Relaxed structures from a DFT study of these cases:
- the reaction Zr* + F* + HBr(g) → ZrBr* + HF(g) at a top Zr atom (originally bonded to already come out onto the surface, 6.4 Å from its site, and has 6 F) on fluorinated monoclinic ZrO2(-111), with 18.0 F per nm²
- the reaction ZrBr* + 3 F* → Zr vacancy + ZrF3Br(g) at a top Zr atom (originally bonded to already come out onto the surface, 6.4 Å from its site, and has 6 F) on fluorinated monoclinic ZrO2(-111), with 18.0 F per nm²
- the reaction Zr* + 4 F* → Zr vacancy + ZrF4(g) at a top Zr atom (originally bonded to already come out onto the surface, 6.4 Å from its site, and has 6 F) on fluorinated monoclinic ZrO2(-111), with 18.0 F per nm²
- the reaction Zr* + 4 F* + HBr(g) → Zr vacancy + ZrF3Br(g) + HF(g) at a top Zr atom (originally bonded to already come out onto the surface, 6.4 Å from its site, and has 6 F) on fluorinated monoclinic ZrO2(-111), with 18.0 F per nm²
- the reaction Zr* + F* + SiBr4(g) → ZrBr* + SiFBr3(g) at a top Zr atom (originally bonded to already come out onto the surface, 6.4 Å from its site, and has 6 F) on fluorinated monoclinic ZrO2(-111), with 18.0 F per nm²
- the reaction Zr* + 4 F* + SiBr4(g) → Zr vacancy + ZrF3Br(g) + SiFBr3(g) at a top Zr atom (originally bonded to already come out onto the surface, 6.4 Å from its site, and has 6 F) on fluorinated monoclinic ZrO2(-111), with 18.0 F per nm²
- a top Zr atom (originally bonded to already come out onto the surface, 6.4 Å from its site, and has 6 F) carrying 1 Br (the surface has 1 F fewer) on fluorinated monoclinic ZrO2(-111), with 18.0 F per nm²

They can include metastable forms and reference structures, such as a clean host or a free molecule. Learned potentials proposed many of the starting structures, and made any amorphous part.

A slab (F48O48Zr36), relaxed in r2SCAN+rVV10 with the first 48 atoms held:
132
Lattice="11.9703 0 0 -4.9808 11.1149 0 0 0 30" pbc="T T F"
F 9.416 1.998 6.005
F 3.769 5.708 6.004
F -1.879 9.416 6
F 6.556 1.361 6.582
F 0.907 5.067 6.582
F 7.224 8.771 6.582
F 2.499 2.951 6.812
F 8.819 6.657 6.812
F 3.168 10.36 6.813
F -0.054 2.424 6.918
F 6.268 6.127 6.92
F 0.618 9.832 6.919
F 1.662 0.015 7.116
F 7.983 3.722 7.116
F 2.332 7.427 7.116
F 10.669 0.321 7.457
F 5.018 4.027 7.457
F -0.633 7.733 7.457
Zr 9.733 2.516 7.792
Zr 4.082 6.221 7.793
Zr -1.568 9.925 7.79
O 4.276 0.652 7.855
O -1.375 4.358 7.854
O 4.945 8.062 7.856
Zr 6.382 0.217 8.083
Zr 0.73 3.923 8.081
Zr 7.05 7.628 8.082
Zr 3.832 2.529 8.253
Zr -1.818 6.235 8.253
Zr 4.502 9.94 8.254
F 8.421 0.907 8.529
F 2.77 4.612 8.528
F -2.88 8.319 8.529
Zr 0.496 0.382 8.725
Zr 6.815 4.087 8.724
Zr 1.165 7.793 8.724
F 1.828 2.098 8.913
F 8.149 5.802 8.914
F 2.499 9.507 8.915
O 5.924 2.207 8.965
O 0.273 5.912 8.964
O 6.593 9.617 8.966
O -0.662 2.122 9.224
O 5.658 5.827 9.225
O 0.008 9.533 9.225
O 8.57 3.279 9.473
O 2.92 6.984 9.473
O -2.73 10.69 9.473
O 3.838 2.947 10.203
O -1.811 6.654 10.206
O 4.531 10.416 10.189
O 6.663 0.235 10.533
O 1.013 3.933 10.527
O 7.328 7.639 10.547
O 0.231 0.309 10.821
O 6.547 4.008 10.814
O 0.899 7.7 10.844
Zr 5.571 2.019 11.127
Zr -0.106 5.743 11.153
Zr 6.202 9.442 11.152
O 4.257 0.46 11.307
Zr -0.273 2.355 11.28
O -1.39 4.155 11.304
Zr 6.032 6.076 11.349
O 4.904 7.866 11.258
Zr 0.39 9.773 11.347
Zr 8.6 3.555 11.491
Zr 2.96 7.248 11.539
Zr -2.689 10.96 11.533
O 9.776 1.768 11.632
O 4.067 5.434 11.599
O -1.589 9.147 11.552
Zr 8.45 0.178 11.778
Zr 2.775 3.854 11.789
Zr -2.869 7.578 11.782
O 2.469 9.324 12.037
O 1.722 1.901 12.137
O 8.085 5.588 12.08
O 7.386 2.002 12.309
O 1.651 5.657 12.392
O -3.98 9.398 12.352
O 4.501 2.918 12.661
O -1.146 6.645 12.703
O 5.129 10.306 12.673
F -0.225 2.78 13.432
O 6.053 6.468 13.417
O 0.421 9.963 13.407
O 2.742 0.038 13.627
F 9.231 3.965 13.633
O 3.3 7.458 13.644
O 8.058 0.041 13.926
O 2.448 3.703 13.931
O -3.247 7.458 13.924
O 0.173 0.203 14.141
O 6.633 3.817 14.062
Zr 2.202 9.229 14.141
Zr 7.675 5.547 14.189
F 0.835 7.466 14.21
F 5.63 1.229 14.308
Zr 1.568 1.675 14.269
F 6.236 8.833 14.53
Zr 4.666 3.449 14.59
F -0.137 5.033 14.56
Zr -3.652 9.53 14.636
Zr 2.071 5.668 14.683
Zr -1.229 7.136 14.71
Zr 5.217 10.938 14.684
O 9.711 1.777 14.899
Zr 7.563 1.982 14.876
O 4.135 5.311 15.036
O -1.6 9.049 15.057
Zr -0.68 10.831 15.145
Zr 4.881 7.232 15.206
F 3.449 1.882 15.34
F 3.977 9.294 15.356
Zr -1.412 3.535 15.458
F -2.431 5.584 15.458
F 0.366 2.465 15.786
F 6.687 6.165 15.833
F 1.098 9.735 15.771
F 2.022 0.033 15.884
F 2.729 7.213 15.946
F 8.423 3.565 15.957
F 5.831 2.806 16.133
F 1.71 4.765 16.314
F 8.027 8.657 16.3
F 7.55 0.864 16.403
F -0.323 6.847 16.382
F 5.914 10.712 16.45
F 4.496 0.154 16.965
F 5.077 7.622 17.031
F -1.294 3.789 17.293

A slab (F48O48Zr36), relaxed in r2SCAN+rVV10 with the first 48 atoms held:
132
Lattice="11.9703 0 0 -4.9808 11.1149 0 0 0 30" pbc="T T F"
F 9.416 1.998 6.005
F 3.769 5.708 6.004
F -1.879 9.416 6
F 6.556 1.361 6.582
F 0.907 5.067 6.582
F 7.224 8.771 6.582
F 2.499 2.951 6.812
F 8.819 6.657 6.812
F 3.168 10.36 6.813
F -0.054 2.424 6.918
F 6.268 6.127 6.92
F 0.618 9.832 6.919
F 1.662 0.015 7.116
F 7.983 3.722 7.116
F 2.332 7.427 7.116
F 10.669 0.321 7.457
F 5.018 4.027 7.457
F -0.633 7.733 7.457
Zr 9.733 2.516 7.792
Zr 4.082 6.221 7.793
Zr -1.568 9.925 7.79
O 4.276 0.652 7.855
O -1.375 4.358 7.854
O 4.945 8.062 7.856
Zr 6.382 0.217 8.083
Zr 0.73 3.923 8.081
Zr 7.05 7.628 8.082
Zr 3.832 2.529 8.253
Zr -1.818 6.235 8.253
Zr 4.502 9.94 8.254
F 8.421 0.907 8.529
F 2.77 4.612 8.528
F -2.88 8.319 8.529
Zr 0.496 0.382 8.725
Zr 6.815 4.087 8.724
Zr 1.165 7.793 8.724
F 1.828 2.098 8.913
F 8.149 5.802 8.914
F 2.499 9.507 8.915
O 5.924 2.207 8.965
O 0.273 5.912 8.964
O 6.593 9.617 8.966
O -0.662 2.122 9.224
O 5.658 5.827 9.225
O 0.008 9.533 9.225
O 8.57 3.279 9.473
O 2.92 6.984 9.473
O -2.73 10.69 9.473
O 3.832 2.949 10.226
O -1.802 6.65 10.197
O 4.527 10.405 10.186
O 6.647 0.266 10.549
O 1.011 3.907 10.549
O 7.343 7.627 10.518
O 0.238 0.313 10.814
O 6.551 3.999 10.826
O 0.885 7.703 10.837
Zr -0.061 5.722 11.149
Zr 6.2 9.424 11.118
Zr 5.526 2.053 11.18
O 4.927 7.858 11.219
Zr -0.271 2.352 11.283
O -1.392 4.156 11.34
Zr 6.035 6.068 11.347
Zr 0.407 9.77 11.349
O 4.242 0.457 11.36
Zr 8.614 3.551 11.486
Zr -2.681 10.954 11.509
O 9.743 1.754 11.583
O 4.096 5.429 11.589
Zr 2.961 7.246 11.553
O -1.579 9.148 11.6
Zr -2.873 7.555 11.741
Zr 8.433 0.165 11.762
Zr 2.803 3.878 11.862
O 2.455 9.329 12
O 1.776 1.858 12.14
O 8.086 5.577 12.096
O 1.702 5.673 12.315
O -3.985 9.395 12.3
O 7.35 2.016 12.386
O -1.183 6.626 12.664
O 5.18 10.308 12.665
O 4.497 2.921 12.752
F -0.216 2.668 13.363
O 6.044 6.424 13.421
O 0.496 10.071 13.407
O 3.484 7.651 13.573
F 8.908 3.781 13.659
O -2.32 11.061 13.818
O 8.098 0.007 13.877
O -3.266 7.446 13.89
O 2.358 3.7 14.016
F 0.862 7.535 13.991
O 0.215 0.123 14.241
Zr 1.468 1.736 14.234
Zr 7.673 5.51 14.217
Zr 2.253 9.206 14.161
F -0.033 5.069 14.326
O 6.534 3.817 14.472
Zr -3.552 9.442 14.494
F 5.625 1.355 14.615
Zr -1.181 6.95 14.634
Zr 5.242 10.895 14.641
Zr 7.726 2.055 14.673
F 6.326 8.83 14.73
O 9.77 1.703 14.82
Zr 4.515 3.443 14.819
O 3.992 5.367 15.045
Zr 1.831 5.594 15.029
O -1.516 8.912 15.007
Zr 4.851 7.198 15.146
Zr -0.599 10.758 15.094
F 3.258 1.718 15.383
F -2.532 5.653 15.444
F 4.03 9.359 15.449
F 6.763 6.341 15.822
F 2.607 7.372 15.812
F 1.15 9.764 15.805
F 0.413 2.218 15.939
F 0.17 6.633 16.134
F 8.549 3.318 16.233
F 7.561 0.997 16.279
F -3.727 9.795 16.356
F 10.706 0.246 16.617
F 5.04 3.098 16.62
F 1.877 4.536 16.575
Zr 10.368 2.412 16.761
F -0.913 10.898 16.948
F 4.915 7.496 17.015
F -0.909 4.149 17.056
F 9.852 1.962 18.506

A slab (F48O48Zr36), relaxed in r2SCAN+rVV10 with the first 48 atoms held:
132
Lattice="11.9703 0 0 -4.9808 11.1149 0 0 0 30" pbc="T T F"
F 9.416 1.998 6.005
F 3.769 5.708 6.004
F -1.879 9.416 6
F 6.556 1.361 6.582
F 0.907 5.067 6.582
F 7.224 8.771 6.582
F 2.499 2.951 6.812
F 8.819 6.657 6.812
F 3.168 10.36 6.813
F -0.054 2.424 6.918
F 6.268 6.127 6.92
F 0.618 9.832 6.919
F 1.662 0.015 7.116
F 7.983 3.722 7.116
F 2.332 7.427 7.116
F 10.669 0.321 7.457
F 5.018 4.027 7.457
F -0.633 7.733 7.457
Zr 9.733 2.516 7.792
Zr 4.082 6.221 7.793
Zr -1.568 9.925 7.79
O 4.276 0.652 7.855
O -1.375 4.358 7.854
O 4.945 8.062 7.856
Zr 6.382 0.217 8.083
Zr 0.73 3.923 8.081
Zr 7.05 7.628 8.082
Zr 3.832 2.529 8.253
Zr -1.818 6.235 8.253
Zr 4.502 9.94 8.254
F 8.421 0.907 8.529
F 2.77 4.612 8.528
F -2.88 8.319 8.529
Zr 0.496 0.382 8.725
Zr 6.815 4.087 8.724
Zr 1.165 7.793 8.724
F 1.828 2.098 8.913
F 8.149 5.802 8.914
F 2.499 9.507 8.915
O 5.924 2.207 8.965
O 0.273 5.912 8.964
O 6.593 9.617 8.966
O -0.662 2.122 9.224
O 5.658 5.827 9.225
O 0.008 9.533 9.225
O 8.57 3.279 9.473
O 2.92 6.984 9.473
O -2.73 10.69 9.473
O 3.844 2.955 10.205
O -1.82 6.662 10.202
O 4.53 10.373 10.213
O 6.666 0.252 10.535
O 0.982 3.873 10.505
O 7.357 7.655 10.575
O 0.245 0.308 10.823
O 6.553 3.992 10.825
O 0.866 7.72 10.823
Zr 5.571 2.014 11.111
Zr -0.085 5.721 11.134
Zr 6.188 9.438 11.175
O 4.238 0.46 11.293
Zr -0.287 2.348 11.275
O -1.404 4.153 11.338
O 4.941 7.85 11.256
Zr 0.402 9.764 11.34
Zr 6.046 6.064 11.374
O 9.731 1.755 11.52
Zr 8.608 3.553 11.49
Zr 2.954 7.226 11.541
Zr -2.672 10.973 11.515
O 4.126 5.4 11.625
O -1.588 9.16 11.62
Zr 8.46 0.162 11.796
Zr 2.767 3.888 11.799
Zr -2.868 7.557 11.783
O 2.454 9.299 11.997
O 8.079 5.581 12.127
O 1.701 5.667 12.136
O 1.767 1.867 12.162
O 7.355 1.995 12.383
O -3.979 9.444 12.399
O 4.479 2.822 12.672
O -1.187 6.607 12.684
O 5.218 10.369 12.751
F -0.178 2.737 13.351
O 0.494 10.185 13.371
O 6.027 6.403 13.471
F 8.93 3.763 13.641
O 3.484 7.579 13.572
O 2.651 0.015 13.867
O -3.274 7.436 13.925
O 3.075 11.078 13.855
O 2.503 3.756 13.95
F 0.807 7.665 13.985
Zr 2.227 9.184 14.118
O 6.496 3.854 14.219
F 9.864 1.682 14.309
Zr 1.44 1.809 14.269
F 0.172 5.163 14.31
Zr 7.749 5.473 14.28
Zr -3.54 9.447 14.519
O 0.224 0.203 14.635
Zr 4.619 3.297 14.57
F 6.258 8.841 14.612
Zr 7.698 2.035 14.664
Zr -1.095 6.983 14.65
Zr 5.157 10.866 14.82
O 5.735 1.501 15.017
O -1.524 8.944 14.967
Zr 4.804 7.038 15.057
Zr -0.532 10.899 15.067
O 4.092 5.144 15.334
F -2.419 5.618 15.433
F 3.917 9.23 15.406
F 3.274 1.829 15.459
Zr 1.849 5.169 15.537
F 0.921 3.075 15.77
F 2.645 7.082 15.847
F 1.154 9.805 15.788
F 6.73 6.194 15.857
F 8.137 3.361 16.033
F 8.596 0.724 16.078
F 0.185 6.501 16.231
F -3.946 9.065 16.442
F 5.776 10.452 16.735
F 5.23 7.799 16.916
F -1.152 10.821 16.865
F 2.119 4.674 17.32
Zr 6.548 9.042 18.197
F 7.473 7.452 18.664
F -4.307 10.423 18.862
F 5.106 9.148 19.414

A slab (F48O48Zr36), relaxed in r2SCAN+rVV10 with the first 48 atoms held:
132
Lattice="11.9703 0 0 -4.9808 11.1149 0 0 0 30" pbc="T T F"
F 9.416 1.998 6.005
F 3.769 5.708 6.004
F -1.879 9.416 6
F 6.556 1.361 6.582
F 0.907 5.067 6.582
F 7.224 8.771 6.582
F 2.499 2.951 6.812
F 8.819 6.657 6.812
F 3.168 10.36 6.813
F -0.054 2.424 6.918
F 6.268 6.127 6.92
F 0.618 9.832 6.919
F 1.662 0.015 7.116
F 7.983 3.722 7.116
F 2.332 7.427 7.116
F 10.669 0.321 7.457
F 5.018 4.027 7.457
F -0.633 7.733 7.457
Zr 9.733 2.516 7.792
Zr 4.082 6.221 7.793
Zr -1.568 9.925 7.79
O 4.276 0.652 7.855
O -1.375 4.358 7.854
O 4.945 8.062 7.856
Zr 6.382 0.217 8.083
Zr 0.73 3.923 8.081
Zr 7.05 7.628 8.082
Zr 3.832 2.529 8.253
Zr -1.818 6.235 8.253
Zr 4.502 9.94 8.254
F 8.421 0.907 8.529
F 2.77 4.612 8.528
F -2.88 8.319 8.529
Zr 0.496 0.382 8.725
Zr 6.815 4.087 8.724
Zr 1.165 7.793 8.724
F 1.828 2.098 8.913
F 8.149 5.802 8.914
F 2.499 9.507 8.915
O 5.924 2.207 8.965
O 0.273 5.912 8.964
O 6.593 9.617 8.966
O -0.662 2.122 9.224
O 5.658 5.827 9.225
O 0.008 9.533 9.225
O 8.57 3.279 9.473
O 2.92 6.984 9.473
O -2.73 10.69 9.473
O 3.841 2.97 10.19
O -1.82 6.661 10.202
O 4.532 10.38 10.21
O 6.659 0.24 10.516
O 0.977 3.877 10.494
O 7.365 7.638 10.579
O 0.248 0.305 10.822
O 6.551 3.999 10.826
O 0.88 7.736 10.826
Zr 5.566 2.012 11.103
Zr -0.085 5.722 11.125
Zr 6.208 9.424 11.145
O 4.232 0.458 11.278
Zr -0.292 2.35 11.275
O -1.4 4.149 11.349
O 4.951 7.851 11.257
Zr 0.401 9.767 11.342
Zr 6.056 6.054 11.404
Zr 8.595 3.55 11.5
Zr 2.962 7.242 11.545
Zr -2.671 10.974 11.518
O 9.729 1.749 11.563
O 4.128 5.413 11.642
O -1.586 9.162 11.632
Zr 8.442 0.174 11.787
Zr 2.76 3.9 11.771
Zr -2.868 7.542 11.796
O 2.472 9.329 12.02
O 1.705 5.683 12.118
O 1.736 1.889 12.161
O 8.101 5.559 12.161
O 7.328 1.975 12.342
O -3.974 9.429 12.396
O 4.428 2.815 12.629
O -1.164 6.623 12.671
O 5.248 10.377 12.718
F -0.293 2.597 13.384
O 0.532 10.225 13.37
O 6.044 6.403 13.488
F 8.955 3.658 13.628
O 3.503 7.619 13.579
O 2.668 0.029 13.848
O 8.149 0.041 13.911
O 2.478 3.774 13.925
O -3.252 7.419 13.943
F 0.839 7.694 13.974
O 6.447 3.863 14.108
Zr 2.245 9.225 14.136
Zr 1.431 1.824 14.261
F 0.187 5.175 14.283
Zr 7.769 5.411 14.349
Zr 4.576 3.318 14.516
Zr -3.501 9.431 14.513
O 0.262 0.171 14.597
Zr -1.068 6.997 14.631
F 6.276 8.831 14.597
Zr 7.639 2.089 14.735
Zr 5.241 10.824 14.718
O 5.64 1.545 14.924
F 9.836 1.67 14.893
O -1.503 8.955 14.956
Zr 4.816 7.041 15.054
Zr -0.534 10.931 15.059
O 4.075 5.16 15.325
F -2.341 5.612 15.412
F 3.933 9.288 15.414
F 3.227 1.867 15.464
Zr 1.852 5.19 15.535
F 0.894 3.098 15.743
F 2.657 7.11 15.846
F 1.147 9.826 15.788
F 8.041 3.748 15.889
F 6.732 6.208 15.873
F 0.211 6.513 16.216
F 7.83 1.074 16.357
F -3.966 9.126 16.437
F 5.706 10.531 16.699
F -1.188 10.845 16.845
F 5.246 7.844 16.9
F 2.114 4.676 17.312
Zr 6.507 9.136 18.181
F 7.453 7.578 18.705
F -4.374 10.554 18.81
F 5.05 9.244 19.378

A slab (F48O48Zr36), relaxed in r2SCAN+rVV10 with the first 48 atoms held:
132
Lattice="11.9703 0 0 -4.9808 11.1149 0 0 0 30" pbc="T T F"
F 9.416 1.998 6.005
F 3.769 5.708 6.004
F -1.879 9.416 6
F 6.556 1.361 6.582
F 0.907 5.067 6.582
F 7.224 8.771 6.582
F 2.499 2.951 6.812
F 8.819 6.657 6.812
F 3.168 10.36 6.813
F -0.054 2.424 6.918
F 6.268 6.127 6.92
F 0.618 9.832 6.919
F 1.662 0.015 7.116
F 7.983 3.722 7.116
F 2.332 7.427 7.116
F 10.669 0.321 7.457
F 5.018 4.027 7.457
F -0.633 7.733 7.457
Zr 9.733 2.516 7.792
Zr 4.082 6.221 7.793
Zr -1.568 9.925 7.79
O 4.276 0.652 7.855
O -1.375 4.358 7.854
O 4.945 8.062 7.856
Zr 6.382 0.217 8.083
Zr 0.73 3.923 8.081
Zr 7.05 7.628 8.082
Zr 3.832 2.529 8.253
Zr -1.818 6.235 8.253
Zr 4.502 9.94 8.254
F 8.421 0.907 8.529
F 2.77 4.612 8.528
F -2.88 8.319 8.529
Zr 0.496 0.382 8.725
Zr 6.815 4.087 8.724
Zr 1.165 7.793 8.724
F 1.828 2.098 8.913
F 8.149 5.802 8.914
F 2.499 9.507 8.915
O 5.924 2.207 8.965
O 0.273 5.912 8.964
O 6.593 9.617 8.966
O -0.662 2.122 9.224
O 5.658 5.827 9.225
O 0.008 9.533 9.225
O 8.57 3.279 9.473
O 2.92 6.984 9.473
O -2.73 10.69 9.473
O 3.833 2.958 10.219
O -1.812 6.646 10.205
O 4.529 10.399 10.203
O 6.652 0.255 10.519
O 0.989 3.884 10.525
O 7.369 7.632 10.561
O 0.242 0.304 10.824
O 6.558 4.004 10.818
O 0.883 7.725 10.835
Zr 5.539 2.034 11.13
Zr 6.21 9.415 11.131
Zr -0.075 5.723 11.16
O 4.935 7.866 11.235
O 4.227 0.471 11.318
Zr -0.269 2.357 11.277
Zr 6.049 6.068 11.342
Zr 0.402 9.777 11.331
O -1.4 4.135 11.362
Zr 8.614 3.531 11.486
Zr 2.95 7.225 11.547
Zr -2.683 10.965 11.526
O 9.736 1.741 11.588
O 4.113 5.434 11.584
O -1.582 9.15 11.607
Zr 8.434 0.167 11.773
Zr -2.815 7.528 11.792
Zr 2.798 3.902 11.859
O 2.461 9.343 12.005
O 1.741 1.889 12.149
O 8.103 5.541 12.131
O 1.701 5.665 12.191
O 7.327 1.994 12.339
O -3.992 9.401 12.365
O 4.566 2.938 12.721
O -1.153 6.552 12.711
O 5.212 10.36 12.706
F -0.285 2.626 13.402
O 6.039 6.401 13.407
O 0.505 10.19 13.357
O 3.465 7.648 13.57
F 8.858 3.643 13.716
O -2.384 11.079 13.755
O -3.26 7.424 13.925
O 8.118 0.041 13.951
O 2.501 3.65 13.986
F 0.766 7.724 14.089
Zr 2.193 9.198 14.12
Zr 1.433 1.785 14.248
Zr 7.719 5.521 14.222
F 6.236 8.811 14.549
Zr -3.546 9.43 14.476
O 0.217 0.147 14.581
O 6.571 3.847 14.633
Zr 7.613 2.023 14.674
Zr 4.586 3.253 14.723
Zr 5.232 10.788 14.698
F 0.359 5.343 14.805
Zr -1.121 6.999 14.781
O 5.686 1.436 14.885
O -1.576 8.99 14.921
F 9.782 1.621 14.964
Zr 4.801 7.103 15.03
O 4.192 5.252 15.073
Zr -0.573 10.856 15.06
F 3.256 1.584 15.342
F 9.495 5.507 15.375
F 3.888 9.268 15.416
F 0.977 2.941 15.848
Zr 2.108 4.949 15.821
F 6.777 6.363 15.794
F 1.192 9.877 15.79
F 2.652 6.968 15.917
F -4.021 9.118 16.403
F -0.408 7.075 16.546
F 7.811 2.045 16.557
F 3.491 3.557 16.563
F 5.657 10.499 16.686
F 5.197 7.831 16.917
F -1.06 10.774 16.893
F 1.513 5.044 17.587
Zr 6.497 9.112 18.177
F 7.426 7.548 18.701
F -4.377 10.538 18.77
F 5.05 9.254 19.38

A slab (F48O48Zr36), relaxed in r2SCAN+rVV10 with the first 48 atoms held:
132
Lattice="11.9703 0 0 -4.9808 11.1149 0 0 0 30" pbc="T T F"
F 9.416 1.998 6.005
F 3.769 5.708 6.004
F -1.879 9.416 6
F 6.556 1.361 6.582
F 0.907 5.067 6.582
F 7.224 8.771 6.582
F 2.499 2.951 6.812
F 8.819 6.657 6.812
F 3.168 10.36 6.813
F -0.054 2.424 6.918
F 6.268 6.127 6.92
F 0.618 9.832 6.919
F 1.662 0.015 7.116
F 7.983 3.722 7.116
F 2.332 7.427 7.116
F 10.669 0.321 7.457
F 5.018 4.027 7.457
F -0.633 7.733 7.457
Zr 9.733 2.516 7.792
Zr 4.082 6.221 7.793
Zr -1.568 9.925 7.79
O 4.276 0.652 7.855
O -1.375 4.358 7.854
O 4.945 8.062 7.856
Zr 6.382 0.217 8.083
Zr 0.73 3.923 8.081
Zr 7.05 7.628 8.082
Zr 3.832 2.529 8.253
Zr -1.818 6.235 8.253
Zr 4.502 9.94 8.254
F 8.421 0.907 8.529
F 2.77 4.612 8.528
F -2.88 8.319 8.529
Zr 0.496 0.382 8.725
Zr 6.815 4.087 8.724
Zr 1.165 7.793 8.724
F 1.828 2.098 8.913
F 8.149 5.802 8.914
F 2.499 9.507 8.915
O 5.924 2.207 8.965
O 0.273 5.912 8.964
O 6.593 9.617 8.966
O -0.662 2.122 9.224
O 5.658 5.827 9.225
O 0.008 9.533 9.225
O 8.57 3.279 9.473
O 2.92 6.984 9.473
O -2.73 10.69 9.473
O 3.827 2.943 10.207
O -1.818 6.653 10.202
O 4.527 10.383 10.205
O 6.654 0.233 10.504
O 0.975 3.878 10.505
O 7.351 7.654 10.539
O 0.239 0.301 10.833
O 6.553 3.997 10.83
O 0.876 7.729 10.83
Zr 5.555 2.014 11.087
Zr -0.088 5.716 11.123
Zr 6.222 9.421 11.135
O 4.243 0.472 11.324
Zr -0.291 2.342 11.288
Zr 6.026 6.061 11.334
O 4.943 7.861 11.276
O -1.394 4.136 11.377
Zr 0.385 9.773 11.359
O 4.08 5.427 11.536
Zr 2.943 7.23 11.537
Zr -2.68 10.963 11.542
O 9.717 1.736 11.603
Zr 8.607 3.56 11.561
O -1.584 9.148 11.597
Zr 8.431 0.146 11.763
Zr 2.756 3.906 11.796
Zr -2.873 7.56 11.782
O 2.443 9.331 12.036
O 8.063 5.619 12.089
O 1.757 1.893 12.154
O 1.685 5.674 12.153
O 7.287 1.945 12.336
O -3.984 9.398 12.398
O 4.574 2.996 12.666
O -1.187 6.592 12.675
O 5.198 10.342 12.694
F -0.276 2.498 13.409
O 5.923 6.184 13.448
O 0.47 10.14 13.429
O 3.476 7.582 13.574
O 8.744 3.699 13.687
O -2.294 11.093 13.695
O 2.461 3.731 13.934
O -3.253 7.403 13.927
O 8.132 0.027 13.953
F 0.813 7.585 14.02
Zr 2.187 9.161 14.144
Zr 7.736 5.449 14.212
Zr 1.475 1.713 14.258
F 0.102 5.058 14.311
O 0.218 0.098 14.495
Zr 7.777 2.098 14.539
F 6.21 8.744 14.511
F 5.656 1.375 14.611
Zr 4.576 3.339 14.579
Zr -1.122 6.87 14.644
Zr -3.523 9.43 14.606
Zr 5.232 10.737 14.682
O 6.511 3.777 14.78
F 9.831 1.593 15.006
O -1.484 8.828 15.042
Zr 4.769 6.991 15.057
Zr -0.657 10.725 15.194
F 3.372 1.83 15.377
O 4.012 5.123 15.35
F 3.893 9.241 15.415
Zr 1.796 5.122 15.544
F -2.489 5.573 15.49
F 0.959 2.969 15.768
F 6.707 6.251 15.798
F 2.615 7.049 15.841
F 1.118 9.639 15.813
F -2.665 10.776 16.045
F 0.158 6.402 16.242
F 7.636 1.788 16.411
F 7.843 8.705 16.394
F 5.759 10.405 16.643
F 4.739 0.296 16.912
F 5.137 7.746 16.92
F 2.072 4.629 17.323
Zr 6.49 8.975 18.168
F -4.257 10.308 18.73
F 7.255 7.375 18.837
F 5.01 9.312 19.297

A slab (BrF47O48Zr36), relaxed in r2SCAN+rVV10 with the first 48 atoms held:
132
Lattice="11.9703 0 0 -4.9808 11.1149 0 0 0 30" pbc="T T F"
F 9.416 1.998 6.005
F 3.769 5.708 6.004
F -1.879 9.416 6
F 6.556 1.361 6.582
F 0.907 5.067 6.582
F 7.224 8.771 6.582
F 2.499 2.951 6.812
F 8.819 6.657 6.812
F 3.168 10.36 6.813
F -0.054 2.424 6.918
F 6.268 6.127 6.92
F 0.618 9.832 6.919
F 1.662 0.015 7.116
F 7.983 3.722 7.116
F 2.332 7.427 7.116
F 10.669 0.321 7.457
F 5.018 4.027 7.457
F -0.633 7.733 7.457
Zr 9.733 2.516 7.792
Zr 4.082 6.221 7.793
Zr -1.568 9.925 7.79
O 4.276 0.652 7.855
O -1.375 4.358 7.854
O 4.945 8.062 7.856
Zr 6.382 0.217 8.083
Zr 0.73 3.923 8.081
Zr 7.05 7.628 8.082
Zr 3.832 2.529 8.253
Zr -1.818 6.235 8.253
Zr 4.502 9.94 8.254
F 8.421 0.907 8.529
F 2.77 4.612 8.528
F -2.88 8.319 8.529
Zr 0.496 0.382 8.725
Zr 6.815 4.087 8.724
Zr 1.165 7.793 8.724
F 1.828 2.098 8.913
F 8.149 5.802 8.914
F 2.499 9.507 8.915
O 5.924 2.207 8.965
O 0.273 5.912 8.964
O 6.593 9.617 8.966
O -0.662 2.122 9.224
O 5.658 5.827 9.225
O 0.008 9.533 9.225
O 8.57 3.279 9.473
O 2.92 6.984 9.473
O -2.73 10.69 9.473
O 3.852 2.967 10.196
O -1.8 6.671 10.2
O 4.521 10.372 10.2
O 6.656 0.242 10.514
O 1.006 3.948 10.51
O 7.328 7.649 10.519
O 0.224 0.286 10.841
O 6.544 3.994 10.84
O 0.894 7.7 10.838
Zr 5.555 2.02 11.124
Zr -0.092 5.725 11.122
Zr 6.228 9.429 11.129
O 4.25 0.46 11.307
Zr -0.289 2.363 11.339
O -1.397 4.166 11.3
Zr 6.039 6.065 11.344
O 4.923 7.871 11.314
Zr 0.384 9.771 11.338
Zr 8.608 3.544 11.543
Zr 2.957 7.248 11.543
Zr -2.694 10.947 11.543
O 9.718 1.735 11.561
O 4.072 5.443 11.57
O -1.581 9.142 11.568
Zr 8.419 0.178 11.748
Zr 2.767 3.886 11.743
Zr -2.883 7.581 11.758
O 1.773 1.911 12.03
O 8.101 5.608 12.043
O 2.449 9.319 12.035
O 7.318 1.959 12.371
O 1.669 5.666 12.365
O -3.98 9.364 12.375
O 4.467 2.929 12.675
O -1.169 6.632 12.685
O 5.149 10.351 12.686
O -0.269 2.614 13.411
O 6.079 6.328 13.411
O 0.416 10.029 13.405
O 9.015 3.785 13.645
O 2.669 0.088 13.652
O 3.338 7.495 13.656
O 2.397 3.7 13.898
F 6.488 3.808 13.943
O -3.247 7.386 13.916
O 3.071 11.107 13.901
F 0.182 0.101 13.974
F 0.853 7.514 13.96
Zr 1.512 1.822 14.133
Zr 2.184 9.231 14.148
Zr 7.836 5.503 14.165
F 5.544 1.278 14.34
F -0.085 4.969 14.384
F 6.224 8.696 14.355
Zr 4.483 3.372 14.617
Zr -1.148 7.076 14.623
Zr 5.163 10.795 14.628
Zr 7.577 1.98 14.777
Zr 1.956 5.69 14.793
Zr -3.707 9.381 14.801
O 9.683 1.563 15.027
O 4.057 5.255 15.001
O -1.601 8.953 15.012
Zr -1.42 3.387 15.125
Zr 4.915 7.098 15.099
Zr -0.746 10.798 15.097
F 3.294 1.879 15.422
F -2.321 5.568 15.422
F 3.976 9.296 15.423
F 0.355 2.2 15.745
F 6.662 5.891 15.765
F 1.014 9.594 15.757
F 8.3 3.546 15.895
F 2.75 7.18 15.966
F -2.908 10.869 15.968
F 5.817 2.938 16.051
F 0.201 6.662 16.06
F 6.498 10.359 16.066
F 7.416 0.839 16.282
F 1.818 4.54 16.295
F 8.092 8.233 16.299
F 4.561 0.204 16.88
F 5.233 7.616 16.885
Br -1.171 3.817 17.603
